Relaxed structures: Pm-3m ErMg(111) on R-3 In6WO12(0001)

3 cells of ErMg(111) on 1 of In6WO12(0001), with [1-21] along [11-20]; the film is strained by +3.4% and +3.4% in the plane and −0.8% along its normal. The learned potential PET-MAD placed the film on the substrate, for up to three pairs of terminations. DFT then relaxed up to 6 Å on each side of the interface, with the rest of the substrate held and the rest of the film rigid, and the same atoms of each slab alone.

The interface (18 Er, 42 In, 18 Mg, 84 O and 7 W atoms), relaxed in r2SCAN+rVV10:
169
Lattice="9.4966 0 0 -4.7483 8.2243 0 0 0 46.08" pbc="T T F"
O 0.8 1.418 6.55
O -3.926 6.826 6.548
O 3.121 8.218 6.547
O 4.019 0.945 6.987
O 6.669 3.01 6.987
O 3.556 4.273 6.988
W -0.002 0.002 7.37
In 6.158 1.032 7.456
In 2.56 2.374 7.459
In 5.523 4.821 7.456
In -0.98 3.371 7.896
In 2.317 5.691 7.898
In -1.34 7.387 7.897
O 1.05 3.849 8.043
O -1.943 5.39 8.041
O 0.891 7.212 8.041
O 1.649 0.221 8.662
O 8.487 1.318 8.664
O 4.113 6.69 8.661
O 5.621 1.386 9.536
O 3.136 2.664 9.536
O 5.486 4.176 9.535
O -0.857 3.708 10.062
O 1.967 5.63 10.064
O -1.109 7.113 10.063
In 1.323 3.699 10.376
In -2.208 5.228 10.376
In 0.884 7.524 10.376
W 4.748 2.743 10.619
In 2.179 0.272 10.764
In 8.172 1.753 10.765
In 3.894 6.205 10.764
O 0.847 1.809 11.147
O -3.605 6.588 11.147
O 2.759 8.055 11.147
O 4.088 1.276 11.641
O 6.347 2.902 11.641
O 3.809 4.046 11.641
O 0.939 4.178 12.504
O -1.599 5.322 12.504
O 0.66 6.948 12.504
O 1.984 0.163 13.015
O 8.363 1.636 13.015
O 3.898 6.425 13.015
In 0.864 2.054 13.368
In -3.401 6.449 13.368
In 2.537 7.945 13.368
W 0 5.483 13.564
In 3.885 0.687 13.761
In 6.959 3.021 13.761
In 3.401 4.517 13.761
O 5.882 1.105 14.113
O 2.764 2.578 14.113
O 5.599 4.541 14.113
O -0.66 4.018 14.624
O 1.599 5.644 14.624
O -0.939 6.787 14.624
O 0.66 1.465 15.487
O -3.809 6.92 15.487
O 3.149 8.063 15.487
O 3.898 0.942 15.998
O 6.732 2.905 15.998
O 3.615 4.378 15.998
In 6.096 0.966 16.35
In 2.537 2.462 16.35
In 5.612 4.796 16.35
W 0 0 16.547
In -0.864 3.428 16.744
In 2.211 5.762 16.744
In -1.347 7.258 16.744
O 1.133 3.846 17.096
O -1.984 5.319 17.096
O 0.851 7.283 17.096
O 1.599 0.161 17.607
O 8.558 1.304 17.607
O 4.088 6.759 17.607
O 5.687 1.437 18.47
O 3.149 2.58 18.47
O 5.408 4.207 18.47
O -0.851 3.683 18.981
O 1.984 5.646 18.981
O -1.133 7.119 18.981
In 1.347 3.708 19.333
In -2.211 5.204 19.333
In 0.864 7.537 19.333
W 4.748 2.741 19.53
In 2.211 0.279 19.726
In 8.149 1.775 19.726
In 3.885 6.17 19.726
O 0.851 1.8 20.079
O -3.615 6.588 20.079
O 2.764 8.061 20.079
O 4.088 1.276 20.59
O 6.347 2.902 20.59
O 3.809 4.046 20.59
O 1.173 4.34 21.506
O -1.578 5.042 21.507
O 0.404 7.07 21.508
O 1.965 0.12 22.039
O 8.407 1.643 22.038
O 3.868 6.461 22.037
In 0.915 2.122 22.299
In -3.372 6.369 22.297
In 2.452 7.959 22.299
In 3.946 0.656 22.632
In 6.954 3.093 22.631
In 3.337 4.479 22.628
W -0.001 5.485 22.574
O 5.942 1.186 23.164
O 2.801 2.483 23.162
O 5.495 4.557 23.162
O 0.107 3.899 23.685
O -1.425 6.172 23.694
O 1.31 6.37 23.694
O 3.854 0.53 24.748
O 7.103 3.072 24.747
O 3.282 4.622 24.743
In 5.954 1.314 25.417
In 2.905 2.409 25.413
In 5.377 4.502 25.414
In -0.634 3.551 25.639
In 1.988 5.897 25.647
In -1.35 6.993 25.648
O 0.514 1.633 25.858
O -3.587 6.946 25.881
O 3.064 7.853 25.89
O 1.002 4.255 26.845
O -1.557 5.216 26.85
W -4.741 8.223 26.772
O 0.557 6.956 26.859
Er 1.327 2.412 27.924
Er -3.305 5.845 27.932
Er 1.977 8.173 27.926
O 1.579 0.064 28.17
O 8.641 1.324 28.175
Mg 0.003 5.472 28.188
O 4.035 6.814 28.171
Mg 4.744 2.734 28.361
Mg -4.744 8.217 29.561
Er 3.112 0.037 29.832
Er 7.917 2.666 29.839
Er 3.233 5.513 29.829
Mg 1.524 2.667 31.091
Mg -3.19 5.562 31.097
Mg 1.673 8.19 31.095
Er 4.752 2.73 31.808
Er 0.004 5.476 31.757
Er 4.754 8.2 32.391
Mg 7.913 2.714 33.159
Mg 3.165 5.456 33.159
Mg -1.584 8.197 33.159
Er 1.582 2.714 34.233
Er 6.33 5.456 34.233
Er 1.582 8.197 34.233
Mg 4.748 2.719 35.263
Mg 0 5.461 35.263
Mg 4.748 8.202 35.263
Er 7.91 2.721 36.419
Er 3.162 5.462 36.419
Er -1.586 8.204 36.419
Mg 1.581 2.728 37.663
Mg 6.329 5.469 37.663
Mg 1.581 8.211 37.663
Er 4.747 2.727 38.41
Er -0.002 5.468 38.41
Er 4.746 8.21 38.41
Mg 7.915 2.728 39.435
Mg 3.166 5.469 39.435
Mg -1.582 8.211 39.435

The strained slab of Pm-3m ErMg(111) alone (18 Er and 18 Mg atoms), relaxed in r2SCAN+rVV10:
36
Lattice="9.4966 0 0 -4.7483 8.2243 0 0 0 25.6" pbc="T T F"
Er 6.335 0.021 7.123
Er 1.587 2.763 7.123
Er -3.161 5.504 7.123
Mg -0.001 0.013 7.992
Mg 4.748 2.754 7.992
Mg -0.001 5.495 7.992
Er 3.162 0.009 9.037
Er -1.586 2.751 9.037
Er 3.162 5.492 9.037
Mg 6.322 0.002 10.215
Mg 1.574 2.744 10.215
Mg 6.322 5.485 10.215
Er 4.736 2.74 11.203
Er -0.012 5.481 11.203
Er 4.736 8.223 11.203
Mg 3.153 -0.001 12.301
Mg 7.901 2.741 12.301
Mg 3.153 5.482 12.301
Er 6.318 -0.001 13.375
Er 1.57 2.741 13.375
Er 6.318 5.482 13.375
Mg 9.485 0.004 14.404
Mg 4.737 2.746 14.404
Mg -0.012 5.487 14.404
Er 3.15 0.006 15.561
Er 7.898 2.747 15.561
Er 3.15 5.489 15.561
Mg 6.317 0.013 16.805
Mg 1.569 2.755 16.805
Mg 6.317 5.496 16.805
Er 9.483 0.012 17.551
Er 4.735 2.753 17.551
Er -0.014 5.495 17.551
Mg 3.155 0.013 18.577
Mg 7.903 2.754 18.577
Mg 3.154 5.496 18.577

The interface (18 Er, 42 In, 18 Mg, 84 O and 7 W atoms), relaxed in r2SCAN+rVV10:
169
Lattice="9.4966 0 0 -4.7483 8.2243 0 0 0 48" pbc="T T F"
O 0.8 1.418 7.389
O -3.926 6.826 7.386
O 3.121 8.218 7.386
O 4.019 0.945 7.826
O 6.669 3.01 7.826
O 3.556 4.273 7.826
W -0.002 0.002 8.209
In 6.158 1.032 8.295
In 2.56 2.374 8.298
In 5.523 4.821 8.294
In -0.98 3.371 8.735
In 2.317 5.691 8.736
In -1.34 7.387 8.736
O 1.05 3.849 8.882
O -1.943 5.39 8.88
O 0.891 7.212 8.88
O 1.649 0.221 9.5
O 8.487 1.318 9.502
O 4.113 6.69 9.5
O 5.621 1.386 10.374
O 3.136 2.664 10.375
O 5.486 4.176 10.374
O -0.857 3.708 10.901
O 1.967 5.63 10.903
O -1.109 7.113 10.902
In 1.323 3.699 11.215
In -2.208 5.228 11.215
In 0.884 7.524 11.215
W 4.748 2.743 11.458
In 2.179 0.272 11.603
In 8.172 1.753 11.604
In 3.894 6.205 11.603
O 0.847 1.809 11.986
O -3.605 6.588 11.986
O 2.759 8.055 11.985
O 4.088 1.276 12.48
O 6.347 2.902 12.48
O 3.809 4.046 12.48
O 0.939 4.178 13.343
O -1.599 5.322 13.343
O 0.66 6.948 13.343
O 1.984 0.163 13.854
O 8.363 1.636 13.854
O 3.898 6.425 13.854
In 0.864 2.054 14.206
In -3.401 6.449 14.206
In 2.537 7.945 14.206
W 0 5.483 14.403
In 3.885 0.687 14.6
In 6.959 3.021 14.6
In 3.401 4.517 14.6
O 5.882 1.105 14.952
O 2.764 2.578 14.952
O 5.599 4.541 14.952
O -0.66 4.018 15.463
O 1.599 5.644 15.463
O -0.939 6.787 15.463
O 0.66 1.465 16.326
O -3.809 6.92 16.326
O 3.149 8.063 16.326
O 3.898 0.942 16.837
O 6.732 2.905 16.837
O 3.615 4.378 16.837
In 6.096 0.966 17.189
In 2.537 2.462 17.189
In 5.612 4.796 17.189
W 0 0 17.386
In -0.864 3.428 17.582
In 2.211 5.762 17.582
In -1.347 7.258 17.582
O 1.133 3.846 17.935
O -1.984 5.319 17.935
O 0.851 7.283 17.935
O 1.599 0.161 18.446
O 8.558 1.304 18.446
O 4.088 6.759 18.446
O 5.687 1.437 19.308
O 3.149 2.58 19.308
O 5.408 4.207 19.308
O -0.851 3.683 19.82
O 1.984 5.646 19.82
O -1.133 7.119 19.82
In 1.347 3.708 20.172
In -2.211 5.204 20.172
In 0.864 7.537 20.172
W 4.748 2.741 20.369
In 2.211 0.279 20.565
In 8.149 1.775 20.565
In 3.885 6.17 20.565
O 0.851 1.8 20.917
O -3.615 6.588 20.917
O 2.764 8.061 20.917
O 4.088 1.276 21.429
O 6.347 2.902 21.429
O 3.809 4.046 21.429
O 0.385 7 22.183
O 1.049 4.21 22.343
O -1.654 5.046 22.37
O 1.946 0.165 22.828
O 3.969 6.462 22.828
O 8.41 1.693 22.877
In 0.933 2.051 23.185
In -3.328 6.397 23.18
In 2.576 7.962 23.166
W 0.036 5.519 23.301
In 3.914 0.638 23.489
In 6.928 3.075 23.487
In 3.363 4.553 23.512
O 5.916 1.116 23.867
O 2.845 2.556 23.964
O 5.539 4.542 24.048
O 1.542 6.209 24.229
O -1.209 6.706 24.288
O -0.233 4.226 24.649
O 0.655 1.589 25.449
O -3.657 6.939 25.499
O 3.186 8.102 25.466
O 3.246 4.72 25.644
O 4.003 0.761 25.731
O 6.945 2.868 25.714
In 6.078 0.97 26.101
In 2.802 2.577 26.217
In 5.376 4.594 26.267
In -1.505 7.167 26.335
W 0.066 0 26.387
In -0.667 3.223 26.423
In 1.887 6.104 26.479
O 1.659 0.083 27.679
O -0.612 1.398 27.68
O 4.125 7.01 27.726
O -1.805 5.727 27.755
O 0.529 3.856 27.955
O 5.914 1.061 28.268
Mg 4.875 2.905 28.678
Er 1.236 2.021 28.801
Mg 7.822 0.223 28.861
Er -3.542 6.404 28.868
Mg -0.317 5.266 28.982
Er 5.114 0.214 30.066
Mg 2.255 5.828 30.887
Mg 7.047 3.159 30.982
Mg 2.106 0.234 31.255
Er 3.872 2.988 31.965
Er 8.441 0.286 32.093
Er -0.859 5.842 32.155
Mg 0.673 3.004 32.871
Mg 5.425 5.806 32.89
Mg 5.386 0.328 33.248
Er 2.264 0.314 34.202
Er 7.012 3.055 34.202
Er 2.264 5.797 34.202
Mg 8.595 0.314 35.276
Mg 3.846 3.055 35.276
Mg -0.902 5.797 35.276
Er 5.427 0.311 36.387
Er 0.679 3.052 36.387
Er 5.427 5.794 36.387
Mg 2.267 0.311 37.429
Mg 7.016 3.052 37.429
Mg 2.267 5.794 37.429
Er 8.602 0.307 38.607
Er 3.854 3.049 38.607
Er -0.894 5.79 38.607
Mg 5.444 0.31 39.656
Mg 0.695 3.052 39.656
Mg 5.444 5.793 39.656
Er 2.275 0.307 40.547
Er 7.024 3.048 40.547
Er 2.275 5.79 40.547

The strained slab of Pm-3m ErMg(111) alone (18 Er and 18 Mg atoms), relaxed in r2SCAN+rVV10:
36
Lattice="9.4966 0 0 -4.7483 8.2243 0 0 0 25.6" pbc="T T F"
Mg 8.553 0.333 7.073
Mg 3.804 3.08 7.073
Mg -0.937 5.82 7.072
Er 5.382 0.328 8.162
Er 0.633 3.065 8.162
Er 5.388 5.809 8.161
Mg 2.221 0.332 8.817
Mg 6.969 3.071 8.818
Mg 2.222 5.813 8.81
Er 8.553 0.334 10.077
Er 3.805 3.077 10.077
Er -0.941 5.817 10.077
Mg 5.384 0.329 11.259
Mg 0.636 3.068 11.26
Mg 5.386 5.81 11.259
Er 2.222 0.334 12.225
Er 6.971 3.075 12.225
Er 2.222 5.816 12.225
Mg 8.553 0.334 13.299
Mg 3.805 3.075 13.299
Mg -0.943 5.816 13.299
Er 5.386 0.331 14.411
Er 0.638 3.072 14.411
Er 5.386 5.814 14.411
Mg 2.226 0.331 15.453
Mg 6.974 3.072 15.453
Mg 2.226 5.814 15.453
Er 8.561 0.327 16.63
Er 3.813 3.068 16.63
Er -0.935 5.81 16.63
Mg 5.402 0.33 17.679
Mg 0.654 3.071 17.679
Mg 5.402 5.813 17.679
Er 2.234 0.327 18.571
Er 6.982 3.068 18.571
Er 2.234 5.809 18.571
